Relaxed structures from a DFT study of BF2 adsorbed on Ir(111)

They can include metastable forms and reference structures, such as a clean host or a free molecule. Learned potentials proposed many of the starting structures, and made any amorphous part.

A slab (BF2Ir96), relaxed in rev-vdW-DF2 with the first 64 atoms held:
99
Lattice="10.9144 0 0 -5.4572 9.4522 0 0 0 27.5" pbc="T T F"
Ir 1.364 0.788 6
Ir 4.093 0.788 6
Ir 6.822 0.788 6
Ir 9.55 0.788 6
Ir 0 3.151 6
Ir 2.729 3.151 6
Ir 5.457 3.151 6
Ir 8.186 3.151 6
Ir -1.364 5.514 6
Ir 1.364 5.514 6
Ir 4.093 5.514 6
Ir 6.822 5.514 6
Ir -2.729 7.877 6
Ir 0 7.877 6
Ir 2.729 7.877 6
Ir 5.457 7.877 6
Ir 0 0 8.228
Ir 2.729 0 8.228
Ir 5.457 0 8.228
Ir 8.186 0 8.228
Ir -1.364 2.363 8.228
Ir 1.364 2.363 8.228
Ir 4.093 2.363 8.228
Ir 6.822 2.363 8.228
Ir -2.729 4.726 8.228
Ir 0 4.726 8.228
Ir 2.729 4.726 8.228
Ir 5.457 4.726 8.228
Ir -4.093 7.089 8.228
Ir -1.364 7.089 8.228
Ir 1.364 7.089 8.228
Ir 4.093 7.089 8.228
Ir 0 1.575 10.456
Ir 2.729 1.575 10.456
Ir 5.457 1.575 10.456
Ir 8.186 1.575 10.456
Ir -1.364 3.938 10.456
Ir 1.364 3.938 10.456
Ir 4.093 3.938 10.456
Ir 6.822 3.938 10.456
Ir -2.729 6.301 10.456
Ir 0 6.301 10.456
Ir 2.729 6.301 10.456
Ir 5.457 6.301 10.456
Ir -4.093 8.665 10.456
Ir -1.364 8.665 10.456
Ir 1.364 8.665 10.456
Ir 4.093 8.665 10.456
Ir 1.364 0.788 12.684
Ir 4.093 0.788 12.684
Ir 6.822 0.788 12.684
Ir 9.55 0.788 12.684
Ir 0 3.151 12.684
Ir 2.729 3.151 12.684
Ir 5.457 3.151 12.684
Ir 8.186 3.151 12.684
Ir -1.364 5.514 12.684
Ir 1.364 5.514 12.684
Ir 4.093 5.514 12.684
Ir 6.822 5.514 12.684
Ir -2.729 7.877 12.684
Ir 0 7.877 12.684
Ir 2.729 7.877 12.684
Ir 5.457 7.877 12.684
Ir -1.359 2.354 14.9
Ir 1.365 2.353 14.905
Ir 4.096 2.36 14.9
Ir 6.829 2.355 14.907
Ir -2.724 4.723 14.901
Ir 0.006 4.723 14.899
Ir 2.737 4.731 14.906
Ir 5.46 4.73 14.906
Ir -4.094 7.09 14.899
Ir -1.359 7.087 14.9
Ir 1.375 7.089 14.899
Ir 4.099 7.097 14.906
Ir -2.731 9.447 14.907
Ir 0.011 9.448 14.909
Ir 2.741 9.445 14.906
Ir 5.454 9.444 14.906
Ir 0.014 1.575 17.081
Ir 2.742 1.568 17.083
Ir 5.466 1.57 17.084
Ir 8.194 1.578 17.079
Ir -1.351 3.933 17.081
Ir 1.376 3.93 17.085
Ir 4.105 3.929 17.082
Ir 6.835 3.93 17.083
Ir -2.716 6.294 17.082
Ir 0.011 6.292 17.081
Ir 2.733 6.286 17.081
Ir 5.477 6.284 17.079
Ir -4.072 8.656 17.083
Ir -1.352 8.656 17.083
Ir 1.367 8.655 17.083
Ir 4.103 8.656 17.212
B 4.099 8.644 19.285
F 9.044 0.197 20.005
F 4.605 7.633 20.001

A slab (BF2Ir96), relaxed in rev-vdW-DF2 with the first 64 atoms held:
99
Lattice="10.9144 0 0 -5.4572 9.4522 0 0 0 27.5" pbc="T T F"
Ir 1.364 0.788 6
Ir 4.093 0.788 6
Ir 6.822 0.788 6
Ir 9.55 0.788 6
Ir 0 3.151 6
Ir 2.729 3.151 6
Ir 5.457 3.151 6
Ir 8.186 3.151 6
Ir -1.364 5.514 6
Ir 1.364 5.514 6
Ir 4.093 5.514 6
Ir 6.822 5.514 6
Ir -2.729 7.877 6
Ir 0 7.877 6
Ir 2.729 7.877 6
Ir 5.457 7.877 6
Ir 0 0 8.228
Ir 2.729 0 8.228
Ir 5.457 0 8.228
Ir 8.186 0 8.228
Ir -1.364 2.363 8.228
Ir 1.364 2.363 8.228
Ir 4.093 2.363 8.228
Ir 6.822 2.363 8.228
Ir -2.729 4.726 8.228
Ir 0 4.726 8.228
Ir 2.729 4.726 8.228
Ir 5.457 4.726 8.228
Ir -4.093 7.089 8.228
Ir -1.364 7.089 8.228
Ir 1.364 7.089 8.228
Ir 4.093 7.089 8.228
Ir 0 1.575 10.456
Ir 2.729 1.575 10.456
Ir 5.457 1.575 10.456
Ir 8.186 1.575 10.456
Ir -1.364 3.938 10.456
Ir 1.364 3.938 10.456
Ir 4.093 3.938 10.456
Ir 6.822 3.938 10.456
Ir -2.729 6.301 10.456
Ir 0 6.301 10.456
Ir 2.729 6.301 10.456
Ir 5.457 6.301 10.456
Ir -4.093 8.665 10.456
Ir -1.364 8.665 10.456
Ir 1.364 8.665 10.456
Ir 4.093 8.665 10.456
Ir 1.364 0.788 12.684
Ir 4.093 0.788 12.684
Ir 6.822 0.788 12.684
Ir 9.55 0.788 12.684
Ir 0 3.151 12.684
Ir 2.729 3.151 12.684
Ir 5.457 3.151 12.684
Ir 8.186 3.151 12.684
Ir -1.364 5.514 12.684
Ir 1.364 5.514 12.684
Ir 4.093 5.514 12.684
Ir 6.822 5.514 12.684
Ir -2.729 7.877 12.684
Ir 0 7.877 12.684
Ir 2.729 7.877 12.684
Ir 5.457 7.877 12.684
Ir -1.357 2.356 14.907
Ir 1.369 2.354 14.9
Ir 4.093 2.354 14.905
Ir 6.824 2.36 14.9
Ir -2.726 4.73 14.906
Ir 0.004 4.723 14.901
Ir 2.734 4.723 14.899
Ir 5.465 4.731 14.906
Ir -4.087 7.098 14.906
Ir -1.366 7.09 14.899
Ir 1.369 7.087 14.9
Ir 4.103 7.089 14.899
Ir -5.445 9.445 14.906
Ir -2.732 9.444 14.906
Ir -0.002 9.447 14.907
Ir 2.739 9.449 14.909
Ir 0.007 1.578 17.079
Ir 2.742 1.576 17.081
Ir 5.47 1.568 17.083
Ir 8.194 1.57 17.084
Ir -1.351 3.93 17.083
Ir 1.377 3.933 17.081
Ir 4.104 3.93 17.084
Ir 6.833 3.93 17.082
Ir -2.71 6.284 17.079
Ir 0.012 6.294 17.082
Ir 2.739 6.292 17.081
Ir 5.461 6.286 17.081
Ir -1.344 8.657 17.084
Ir 1.376 8.656 17.083
Ir 4.095 8.656 17.083
Ir -4.083 8.656 17.211
B -4.083 8.643 19.284
F 0.887 0.207 20.005
F -3.6 7.62 19.998

A slab (BF2Ir96), relaxed in rev-vdW-DF2 with the first 64 atoms held:
99
Lattice="10.9144 0 0 -5.4572 9.4522 0 0 0 27.5" pbc="T T F"
Ir 1.364 0.788 6
Ir 4.093 0.788 6
Ir 6.822 0.788 6
Ir 9.55 0.788 6
Ir 0 3.151 6
Ir 2.729 3.151 6
Ir 5.457 3.151 6
Ir 8.186 3.151 6
Ir -1.364 5.514 6
Ir 1.364 5.514 6
Ir 4.093 5.514 6
Ir 6.822 5.514 6
Ir -2.729 7.877 6
Ir 0 7.877 6
Ir 2.729 7.877 6
Ir 5.457 7.877 6
Ir 0 0 8.228
Ir 2.729 0 8.228
Ir 5.457 0 8.228
Ir 8.186 0 8.228
Ir -1.364 2.363 8.228
Ir 1.364 2.363 8.228
Ir 4.093 2.363 8.228
Ir 6.822 2.363 8.228
Ir -2.729 4.726 8.228
Ir 0 4.726 8.228
Ir 2.729 4.726 8.228
Ir 5.457 4.726 8.228
Ir -4.093 7.089 8.228
Ir -1.364 7.089 8.228
Ir 1.364 7.089 8.228
Ir 4.093 7.089 8.228
Ir 0 1.575 10.456
Ir 2.729 1.575 10.456
Ir 5.457 1.575 10.456
Ir 8.186 1.575 10.456
Ir -1.364 3.938 10.456
Ir 1.364 3.938 10.456
Ir 4.093 3.938 10.456
Ir 6.822 3.938 10.456
Ir -2.729 6.301 10.456
Ir 0 6.301 10.456
Ir 2.729 6.301 10.456
Ir 5.457 6.301 10.456
Ir -4.093 8.665 10.456
Ir -1.364 8.665 10.456
Ir 1.364 8.665 10.456
Ir 4.093 8.665 10.456
Ir 1.364 0.788 12.684
Ir 4.093 0.788 12.684
Ir 6.822 0.788 12.684
Ir 9.55 0.788 12.684
Ir 0 3.151 12.684
Ir 2.729 3.151 12.684
Ir 5.457 3.151 12.684
Ir 8.186 3.151 12.684
Ir -1.364 5.514 12.684
Ir 1.364 5.514 12.684
Ir 4.093 5.514 12.684
Ir 6.822 5.514 12.684
Ir -2.729 7.877 12.684
Ir 0 7.877 12.684
Ir 2.729 7.877 12.684
Ir 5.457 7.877 12.684
Ir -1.362 2.363 14.904
Ir 1.369 2.361 14.898
Ir 4.099 2.364 14.903
Ir 6.825 2.366 14.908
Ir -2.725 4.732 14.9
Ir 0.002 4.726 14.899
Ir 2.737 4.727 14.9
Ir 5.467 4.731 14.902
Ir -1.362 7.087 14.889
Ir 1.368 7.082 14.909
Ir 4.096 7.091 14.892
Ir 6.826 7.075 14.921
Ir -5.452 9.444 14.905
Ir -2.726 9.443 14.904
Ir 0.003 9.443 14.901
Ir 2.731 9.445 14.902
Ir 0.011 1.575 17.081
Ir 2.746 1.573 17.083
Ir 5.467 1.557 17.082
Ir 8.203 1.556 17.082
Ir -1.347 3.93 17.085
Ir 1.377 3.933 17.08
Ir 4.099 3.929 17.083
Ir 6.836 3.891 17.071
Ir 0.002 6.29 17.082
Ir 2.752 6.289 17.083
Ir -4.084 8.692 17.076
Ir -1.351 8.654 17.08
Ir 1.375 8.651 17.084
Ir 4.103 8.654 17.081
Ir -2.715 6.29 17.158
Ir 5.469 6.289 17.157
B 6.84 6.272 18.966
F 6.841 5.13 19.703
F -4.084 7.399 19.721
